Relaxed structures from a DFT study of the Σ53 (6-41)[11-2] symmetric tilt grain boundary in fcc Ir

They can include metastable forms and reference structures, such as a clean host or a free molecule. Learned potentials proposed many of the starting structures, and made any amorphous part.

One form of the boundary (Ir86), relaxed in r2SCAN:
86
Lattice="4.7091 0 0 -1.5697 11.4276 0 0 0 23.4469" pbc="T T T"
Ir 3.139 7.566 0.205
Ir 2.361 2.921 0.304
Ir 0.009 9.699 0.651
Ir 3.933 5.074 0.9
Ir 3.13 0.412 1.175
Ir 0.002 2.627 1.62
Ir 0.767 7.219 1.552
Ir 2.365 9.412 1.952
Ir 1.58 4.699 2.171
Ir 0.79 0.123 2.52
Ir 3.144 6.868 2.825
Ir 2.337 2.27 2.875
Ir -0.07 2.059 4.144
Ir 3.322 4.452 4.144
Ir 0.702 6.082 4.144
Ir 1.33 8.531 4.144
Ir -0.899 9.473 4.144
Ir 1.488 11.283 4.144
Ir 2.337 2.27 5.414
Ir 3.144 6.868 5.464
Ir 0.79 0.123 5.768
Ir 1.58 4.699 6.117
Ir 2.365 9.412 6.337
Ir 0.002 2.627 6.669
Ir 0.767 7.219 6.737
Ir 3.13 0.412 7.114
Ir 3.933 5.074 7.389
Ir 0.009 9.699 7.637
Ir 2.361 2.921 7.985
Ir 3.139 7.566 8.084
Ir 0.777 0.75 8.411
Ir 1.566 5.394 8.688
Ir 2.352 10.022 8.933
Ir -0.002 3.246 9.271
Ir 0.796 7.845 9.43
Ir 3.152 1.062 9.762
Ir -0.785 5.714 10.006
Ir -0.012 10.366 10.25
Ir 2.344 3.582 10.582
Ir 3.142 8.182 10.741
Ir 0.788 1.406 11.079
Ir 1.574 6.034 11.324
Ir 2.363 10.677 11.601
Ir 0.001 3.862 11.928
Ir 0.779 8.507 12.027
Ir 3.131 1.729 12.375
Ir -0.794 6.354 12.624
Ir 0.01 11.015 12.898
Ir 2.373 4.209 13.275
Ir 3.138 8.801 13.343
Ir 0.775 2.015 13.675
Ir 1.56 6.728 13.895
Ir 2.35 11.305 14.244
Ir -0.005 4.56 14.548
Ir 0.803 9.158 14.598
Ir 1.652 0.145 15.868
Ir 4.039 1.954 15.868
Ir 1.809 2.897 15.868
Ir 2.437 5.346 15.868
Ir -0.182 6.975 15.868
Ir 3.21 9.369 15.868
Ir 0.803 9.158 17.137
Ir -0.005 4.56 17.187
Ir 2.35 11.305 17.492
Ir 1.56 6.728 17.841
Ir 0.775 2.015 18.06
Ir 3.138 8.801 18.392
Ir 2.373 4.209 18.46
Ir 0.01 11.015 18.838
Ir -0.794 6.354 19.112
Ir 3.131 1.729 19.361
Ir 0.779 8.507 19.708
Ir 0.001 3.862 19.807
Ir 2.363 10.677 20.134
Ir 1.574 6.034 20.412
Ir 0.788 1.406 20.657
Ir 3.142 8.182 20.995
Ir 2.344 3.582 21.154
Ir -0.012 10.366 21.485
Ir -0.785 5.714 21.729
Ir 3.152 1.062 21.974
Ir 0.796 7.845 22.305
Ir -0.002 3.246 22.464
Ir 2.352 10.022 22.802
Ir 1.566 5.394 23.047
Ir 0.777 0.75 23.325

One form of the boundary (Ir174), relaxed in r2SCAN:
174
Lattice="9.4182 0 0 3.1394 11.4276 0 0 0 23.7148" pbc="T T T"
Ir 5.101 1.997 0.317
Ir 9.815 2.003 0.316
Ir 2.728 8.821 0.577
Ir 7.445 8.799 0.557
Ir 1.976 4.14 0.907
Ir 6.68 4.142 0.892
Ir 4.31 10.969 1.134
Ir 9.011 10.968 1.115
Ir 3.53 6.346 1.271
Ir 8.244 6.325 1.253
Ir 2.76 1.666 1.633
Ir 7.469 1.676 1.649
Ir 5.098 8.492 1.864
Ir 9.808 8.478 1.864
Ir 4.337 3.783 2.208
Ir 9.041 3.806 2.194
Ir 6.652 10.628 2.477
Ir 11.353 10.632 2.49
Ir 10.585 6.04 2.571
Ir 5.882 6.053 2.561
Ir 0.373 1.354 2.946
Ir 5.142 1.38 2.95
Ir 7.479 8.106 3.144
Ir 2.723 8.143 3.207
Ir 2.016 3.416 3.576
Ir 6.728 3.474 3.607
Ir 3.506 5.677 3.795
Ir 8.231 5.706 3.803
Ir 4.31 10.26 3.751
Ir 8.999 10.273 3.762
Ir 7.469 1.023 4.31
Ir 10.539 5.411 5.05
Ir 9.457 7.867 5.023
Ir 6.564 9.565 5.049
Ir 4.099 0.581 5.06
Ir 1.733 1.156 5.067
Ir 9.111 3.071 5.067
Ir 4.343 3.304 5.066
Ir 5.857 5.462 5.058
Ir 4.563 7.839 5.058
Ir 11.312 9.922 5.057
Ir 3.508 5.663 6.303
Ir 8.229 5.666 6.289
Ir 6.759 3.312 6.395
Ir 9.014 10.24 6.381
Ir 4.289 10.258 6.361
Ir 2.007 3.418 6.517
Ir 2.707 8.131 6.893
Ir 7.491 8.091 6.945
Ir 5.145 1.331 7.168
Ir 9.78 1.326 7.172
Ir 5.885 6.042 7.53
Ir 10.585 6.019 7.533
Ir 6.656 10.606 7.629
Ir 11.359 10.618 7.648
Ir 4.348 3.753 7.869
Ir 9.022 3.759 7.884
Ir 5.092 8.463 8.209
Ir 9.808 8.456 8.238
Ir 7.466 1.647 8.447
Ir 2.759 1.642 8.473
Ir 3.532 6.32 8.828
Ir 8.236 6.302 8.838
Ir 4.306 10.947 8.975
Ir 9.023 10.954 8.98
Ir 1.97 4.118 9.192
Ir 6.675 4.12 9.187
Ir 2.737 8.793 9.528
Ir 7.438 8.78 9.539
Ir 5.091 1.98 9.772
Ir 9.82 1.979 9.786
Ir 5.871 6.645 10.109
Ir 10.584 6.636 10.119
Ir 6.673 11.245 10.311
Ir 11.382 11.259 10.317
Ir 4.334 4.434 10.528
Ir 9.046 4.428 10.535
Ir 5.099 9.11 10.885
Ir 9.808 9.112 10.866
Ir 2.752 2.296 11.1
Ir 7.459 2.298 11.088
Ir 3.505 6.982 11.401
Ir 8.222 6.971 11.416
Ir 1.173 0.147 11.641
Ir 5.89 0.161 11.654
Ir 1.968 4.767 11.837
Ir 6.683 4.767 11.837
Ir 2.743 9.425 12.174
Ir 7.457 9.431 12.175
Ir 5.113 2.629 12.414
Ir 9.83 2.607 12.435
Ir 5.878 7.286 12.75
Ir 10.582 7.288 12.765
Ir 3.547 0.46 12.972
Ir 8.248 0.459 12.991
Ir 4.314 5.102 13.111
Ir 9.028 5.081 13.129
Ir 5.089 9.752 13.507
Ir 9.798 9.762 13.49
Ir 2.75 2.949 13.721
Ir 7.46 2.936 13.721
Ir 3.516 7.621 14.052
Ir 8.22 7.645 14.066
Ir 1.205 0.795 14.347
Ir 5.905 0.799 14.335
Ir 1.973 5.387 14.428
Ir 6.676 5.374 14.419
Ir 7.416 10.047 14.807
Ir 12.185 10.074 14.804
Ir 5.078 3.322 15.001
Ir 9.835 3.284 15.064
Ir 10.542 8.012 15.434
Ir 5.829 7.953 15.464
Ir 3.559 1.155 15.62
Ir 8.248 1.167 15.608
Ir 4.326 5.722 15.661
Ir 9.052 5.751 15.653
Ir 5.089 10.405 16.167
Ir 1.245 1.506 16.915
Ir 5.994 1.863 16.906
Ir 3.101 3.561 16.88
Ir 7.994 3.588 16.915
Ir 2.018 6.016 16.907
Ir 6.701 5.966 16.916
Ir 8.215 8.124 16.923
Ir 3.447 8.357 16.925
Ir 10.824 10.271 16.924
Ir 8.459 10.847 16.917
Ir 4.328 5.762 18.146
Ir 3.544 1.188 18.238
Ir 8.269 1.17 18.219
Ir 9.05 5.765 18.16
Ir 5.799 8.116 18.252
Ir 10.551 8.01 18.374
Ir 5.066 3.337 18.803
Ir 9.851 3.296 18.751
Ir 2.778 10.101 19.029
Ir 7.412 10.096 19.026
Ir 1.973 5.409 19.391
Ir 6.673 5.385 19.387
Ir 1.198 0.809 19.505
Ir 5.901 0.822 19.487
Ir 3.535 7.669 19.742
Ir 8.21 7.675 19.727
Ir 2.75 2.972 20.095
Ir 7.466 2.965 20.066
Ir 5.092 9.781 20.305
Ir 9.798 9.786 20.33
Ir 4.321 5.126 20.696
Ir 9.026 5.108 20.685
Ir 3.534 0.473 20.837
Ir 8.252 0.481 20.832
Ir 5.883 7.308 21.045
Ir 10.587 7.31 21.049
Ir 5.12 2.648 21.396
Ir 9.821 2.634 21.385
Ir 2.738 9.449 21.644
Ir 7.466 9.448 21.629
Ir 1.973 4.791 21.976
Ir 6.687 4.782 21.966
Ir 1.175 0.169 22.175
Ir 5.884 0.183 22.168
Ir 3.512 7 22.393
Ir 8.223 6.994 22.386
Ir 2.75 2.315 22.724
Ir 7.458 2.317 22.742
Ir 5.099 9.13 22.945
Ir 9.806 9.132 22.957
Ir 9.053 4.446 23.259
Ir 4.336 4.457 23.273
Ir 6.668 11.266 23.512
Ir 11.384 11.28 23.498
Ir 5.875 6.661 23.695
Ir 10.59 6.661 23.695

One form of the boundary (Ir90), relaxed in r2SCAN:
90
Lattice="4.7091 0 0 -1.5697 11.4276 0 0 0 24.5042" pbc="T T T"
Ir 1.191 6.787 0.254
Ir 0.387 2.178 0.444
Ir 2.751 8.937 0.859
Ir 1.944 4.331 1.055
Ir -0.382 11.093 1.344
Ir 3.536 6.479 1.57
Ir 2.737 1.87 1.725
Ir 0.397 8.607 2.181
Ir -0.412 4.008 2.39
Ir 1.981 10.766 2.639
Ir 1.176 6.169 2.929
Ir 0.378 1.561 3.041
Ir 2.754 8.278 3.522
Ir 1.939 3.652 3.699
Ir -0.341 10.38 4.003
Ir 3.528 5.835 4.201
Ir 2.74 1.235 4.276
Ir 0.397 7.951 4.832
Ir -0.441 3.346 5.087
Ir 0.341 0.836 5.511
Ir 1.162 5.445 5.49
Ir 2.037 9.964 5.508
Ir 2.695 0.836 6.731
Ir -0.318 9.964 6.734
Ir 3.517 5.445 6.752
Ir 1.914 3.346 7.156
Ir 2.751 7.951 7.41
Ir 0.385 1.235 7.966
Ir 1.173 5.835 8.041
Ir 2.013 10.38 8.239
Ir -0.415 3.652 8.543
Ir 0.399 8.278 8.72
Ir 2.732 1.561 9.202
Ir 3.53 6.169 9.313
Ir -0.373 10.766 9.603
Ir 1.943 4.008 9.852
Ir 2.752 8.607 10.061
Ir 0.383 1.87 10.517
Ir 1.182 6.479 10.672
Ir 1.973 11.093 10.898
Ir -0.41 4.331 11.188
Ir 0.396 8.937 11.383
Ir 2.742 2.178 11.798
Ir 3.546 6.787 11.988
Ir 1.177 0 12.247
Ir 1.948 4.64 12.506
Ir 2.752 9.25 12.696
Ir 0.389 2.49 13.111
Ir 1.195 7.096 13.307
Ir 3.521 0.335 13.596
Ir -0.397 4.948 13.822
Ir 0.402 9.557 13.977
Ir 2.742 2.821 14.433
Ir 3.551 7.42 14.642
Ir 1.158 0.661 14.891
Ir 1.964 5.259 15.182
Ir 2.762 9.866 15.293
Ir 0.386 3.15 15.774
Ir 1.2 7.775 15.951
Ir 3.481 1.048 16.255
Ir -0.389 5.592 16.453
Ir 0.4 10.192 16.528
Ir 2.743 3.477 17.084
Ir 3.58 8.082 17.339
Ir 1.977 5.983 17.742
Ir 1.102 1.464 17.76
Ir 2.799 10.591 17.764
Ir 3.457 1.464 18.986
Ir -0.377 5.983 19.004
Ir 0.444 10.591 18.983
Ir 1.226 8.082 19.408
Ir 0.388 3.477 19.662
Ir 2.754 10.192 20.218
Ir 1.966 5.592 20.293
Ir 1.126 1.048 20.491
Ir 3.555 7.775 20.795
Ir 2.74 3.15 20.972
Ir 0.407 9.866 21.454
Ir -0.391 5.259 21.565
Ir 3.513 0.661 21.856
Ir 1.197 7.42 22.105
Ir 0.387 2.821 22.313
Ir 2.757 9.557 22.77
Ir 1.958 4.948 22.924
Ir 1.167 0.335 23.15
Ir 3.55 7.096 23.44
Ir 2.743 2.49 23.635
Ir 0.398 9.25 24.05
Ir -0.406 4.64 24.241
Ir 3.532 0 24.499

One form of the boundary (Ir90), relaxed in r2SCAN:
90
Lattice="4.7091 0 0 -1.5697 11.4276 0 0 0 24.5041" pbc="T T T"
Ir 1.976 1.073 0.179
Ir -0.398 7.892 0.369
Ir 3.536 3.224 0.784
Ir 1.16 10.045 0.979
Ir 0.403 5.379 1.269
Ir 4.321 0.765 1.495
Ir 1.952 7.584 1.65
Ir 1.182 2.893 2.106
Ir -1.197 9.722 2.315
Ir 2.766 5.053 2.564
Ir 1.96 0.455 2.854
Ir -0.407 7.275 2.965
Ir 3.538 2.564 3.447
Ir 1.154 9.366 3.624
Ir 0.443 4.666 3.928
Ir 4.313 0.122 4.126
Ir 1.955 6.949 4.201
Ir 1.181 2.237 4.757
Ir -1.226 9.06 5.012
Ir 2.822 4.25 5.433
Ir -0.444 6.55 5.436
Ir 0.377 11.159 5.415
Ir 0.467 4.25 6.659
Ir 1.91 6.55 6.656
Ir 2.732 11.159 6.677
Ir 1.129 9.06 7.08
Ir 3.536 2.237 7.335
Ir -0.4 6.949 7.891
Ir 1.958 0.122 7.966
Ir 2.798 4.666 8.164
Ir -1.2 9.366 8.468
Ir 1.184 2.564 8.645
Ir 1.948 7.275 9.126
Ir 4.315 0.455 9.238
Ir 0.411 5.053 9.528
Ir 1.158 9.722 9.777
Ir 3.537 2.893 9.986
Ir -0.402 7.584 10.442
Ir 1.967 0.765 10.597
Ir 2.757 5.379 10.823
Ir -1.195 10.045 11.112
Ir 1.181 3.224 11.308
Ir 1.957 7.892 11.723
Ir 4.331 1.073 11.913
Ir 0.392 5.714 12.172
Ir 1.163 10.354 12.431
Ir 3.537 3.536 12.621
Ir -0.396 8.204 13.036
Ir 1.98 1.382 13.232
Ir 2.737 6.049 13.521
Ir -1.182 10.662 13.747
Ir 1.187 3.844 13.902
Ir 1.957 8.534 14.358
Ir 4.336 1.706 14.567
Ir 0.373 6.375 14.816
Ir 1.179 10.973 15.106
Ir 3.546 4.152 15.217
Ir -0.399 8.864 15.699
Ir 1.985 2.062 15.876
Ir 2.696 6.762 16.18
Ir -1.173 11.306 16.378
Ir 1.185 4.479 16.453
Ir 1.958 9.19 17.009
Ir 4.365 2.368 17.264
Ir 2.762 0.269 17.667
Ir 3.584 4.877 17.688
Ir 0.317 7.177 17.685
Ir 0.408 0.269 18.929
Ir 1.229 4.877 18.908
Ir 2.672 7.177 18.911
Ir 2.01 2.368 19.332
Ir -0.397 9.19 19.587
Ir 3.539 4.479 20.143
Ir 1.181 11.306 20.218
Ir 0.341 6.762 20.416
Ir 4.34 2.062 20.72
Ir 1.956 8.864 20.897
Ir 1.192 4.152 21.378
Ir -1.175 10.973 21.49
Ir 2.728 6.375 21.78
Ir 1.982 1.706 22.029
Ir -0.397 8.534 22.238
Ir 3.542 3.844 22.694
Ir 1.173 10.662 22.849
Ir 0.382 6.049 23.075
Ir 4.334 1.382 23.364
Ir 1.958 8.204 23.56
Ir 1.183 3.536 23.975
Ir -1.191 10.354 24.165
Ir 2.747 5.714 24.424

One form of the boundary (Ir90), relaxed in r2SCAN:
90
Lattice="4.7091 0 0 -1.5697 11.4276 0 0 0 24.5038" pbc="T T T"
Ir 2.747 5.714 0.026
Ir 1.976 1.073 0.284
Ir -0.398 7.892 0.474
Ir 3.536 3.224 0.89
Ir 1.159 10.046 1.085
Ir 0.403 5.379 1.375
Ir 4.321 0.766 1.601
Ir 1.953 7.585 1.755
Ir 1.182 2.894 2.212
Ir -1.197 9.722 2.421
Ir 2.766 5.053 2.669
Ir 1.961 0.456 2.96
Ir -0.407 7.276 3.071
Ir 3.538 2.565 3.553
Ir 1.155 9.367 3.73
Ir 0.443 4.667 4.033
Ir 4.313 0.123 4.232
Ir 1.955 6.95 4.306
Ir 1.182 2.239 4.864
Ir -1.226 9.061 5.118
Ir 2.822 4.253 5.538
Ir -0.443 6.552 5.542
Ir 0.377 11.16 5.52
Ir 0.468 4.253 6.765
Ir 1.911 6.552 6.761
Ir 2.732 11.16 6.783
Ir 1.129 9.061 7.186
Ir 3.536 2.239 7.44
Ir -0.399 6.95 7.997
Ir 1.959 0.123 8.071
Ir 2.798 4.667 8.27
Ir -1.2 9.367 8.573
Ir 1.184 2.565 8.75
Ir 1.948 7.276 9.232
Ir 4.315 0.456 9.343
Ir 0.412 5.053 9.634
Ir 1.158 9.722 9.883
Ir 3.537 2.894 10.091
Ir -0.402 7.585 10.548
Ir 1.967 0.766 10.703
Ir 2.757 5.379 10.929
Ir -1.195 10.046 11.218
Ir 1.181 3.224 11.413
Ir 1.957 7.892 11.829
Ir 4.331 1.073 12.019
Ir 0.392 5.714 12.278
Ir 1.163 10.354 12.536
Ir 3.537 3.536 12.726
Ir -0.396 8.204 13.142
Ir 1.98 1.382 13.337
Ir 2.736 6.048 13.626
Ir -1.182 10.662 13.852
Ir 1.187 3.843 14.007
Ir 1.957 8.534 14.464
Ir 4.336 1.705 14.672
Ir 0.373 6.374 14.921
Ir 1.179 10.972 15.212
Ir 3.546 4.152 15.323
Ir -0.399 8.863 15.805
Ir 1.985 2.061 15.982
Ir 2.696 6.761 16.285
Ir -1.174 11.305 16.484
Ir 1.184 4.478 16.558
Ir 1.958 9.189 17.116
Ir 4.365 2.366 17.37
Ir 2.762 0.268 17.772
Ir 3.582 4.875 17.794
Ir 0.317 7.175 17.79
Ir 0.408 0.268 19.035
Ir 1.228 4.875 19.013
Ir 2.672 7.175 19.017
Ir 2.011 2.366 19.437
Ir -0.397 9.189 19.691
Ir 3.538 4.478 20.249
Ir 1.181 11.305 20.323
Ir 0.342 6.761 20.522
Ir 4.339 2.061 20.825
Ir 1.955 8.863 21.002
Ir 1.191 4.152 21.484
Ir -1.176 10.972 21.595
Ir 2.728 6.374 21.886
Ir 1.981 1.705 22.135
Ir -0.397 8.534 22.343
Ir 3.541 3.843 22.8
Ir 1.173 10.662 22.955
Ir 0.382 6.048 23.181
Ir 4.335 1.382 23.47
Ir 1.958 8.204 23.665
Ir 1.182 3.536 24.081
Ir -1.191 10.354 24.271

The cleaved cell (Ir90), relaxed in r2SCAN:
90
Lattice="4.7091 0 0 -1.5697 11.4276 0 0 0 37.5042" pbc="T T F"
Ir 2.677 0.841 7.034
Ir 3.476 5.457 7.281
Ir -0.392 10.177 7.476
Ir 1.987 3.321 7.71
Ir 2.773 7.927 7.943
Ir 0.355 1.204 8.118
Ir 1.141 5.814 8.323
Ir 1.978 10.374 8.601
Ir -0.367 3.634 8.907
Ir 0.413 8.285 9.113
Ir 2.756 1.532 9.501
Ir 3.55 6.167 9.747
Ir -0.391 10.808 10.014
Ir 1.963 4.014 10.28
Ir 2.759 8.636 10.503
Ir 0.387 1.859 10.827
Ir 1.189 6.478 11.055
Ir 1.963 11.112 11.305
Ir -0.392 4.329 11.567
Ir 0.398 8.951 11.774
Ir 2.735 2.167 12.115
Ir 3.54 6.783 12.36
Ir -0.395 11.426 12.611
Ir 1.961 4.629 12.888
Ir 2.758 9.245 13.096
Ir 0.396 2.471 13.441
Ir 1.193 7.096 13.669
Ir 3.518 0.332 13.959
Ir -0.394 4.945 14.201
Ir 0.404 9.559 14.369
Ir 2.747 2.811 14.791
Ir 3.55 7.422 15.029
Ir 1.156 0.665 15.278
Ir 1.964 5.256 15.554
Ir 2.762 9.869 15.68
Ir 0.385 3.143 16.12
Ir 1.195 7.773 16.327
Ir 3.485 1.046 16.621
Ir -0.391 5.588 16.826
Ir 0.398 10.194 16.91
Ir 2.742 3.471 17.431
Ir 3.576 8.081 17.73
Ir 1.099 1.476 18.14
Ir 1.976 5.974 18.121
Ir 2.804 10.604 18.147
Ir 3.453 1.476 19.365
Ir -0.378 5.974 19.384
Ir 0.45 10.604 19.358
Ir 1.221 8.081 19.774
Ir 0.387 3.471 20.073
Ir 2.753 10.194 20.595
Ir 1.964 5.588 20.678
Ir 1.131 1.046 20.884
Ir 3.55 7.773 21.177
Ir 2.74 3.143 21.384
Ir 0.408 9.869 21.824
Ir -0.391 5.256 21.95
Ir 3.51 0.665 22.226
Ir 1.195 7.422 22.476
Ir 0.393 2.811 22.713
Ir 2.758 9.559 23.135
Ir 1.961 4.945 23.304
Ir 1.164 0.332 23.545
Ir 3.548 7.096 23.835
Ir 2.751 2.471 24.064
Ir 0.403 9.245 24.408
Ir -0.393 4.629 24.617
Ir 1.959 11.426 24.893
Ir 1.185 6.783 25.144
Ir 0.38 2.167 25.389
Ir 2.753 8.951 25.731
Ir 1.963 4.329 25.937
Ir -0.392 11.112 26.199
Ir 3.544 6.478 26.449
Ir 2.741 1.859 26.677
Ir 0.405 8.636 27.001
Ir -0.392 4.014 27.224
Ir 1.963 10.808 27.491
Ir 1.195 6.167 27.757
Ir 0.402 1.532 28.003
Ir 2.767 8.285 28.391
Ir 1.987 3.634 28.598
Ir -0.377 10.374 28.903
Ir 3.495 5.814 29.181
Ir 2.71 1.204 29.386
Ir 0.418 7.927 29.561
Ir -0.367 3.321 29.794
Ir 1.962 10.177 30.028
Ir 1.121 5.457 30.223
Ir 0.323 0.841 30.47
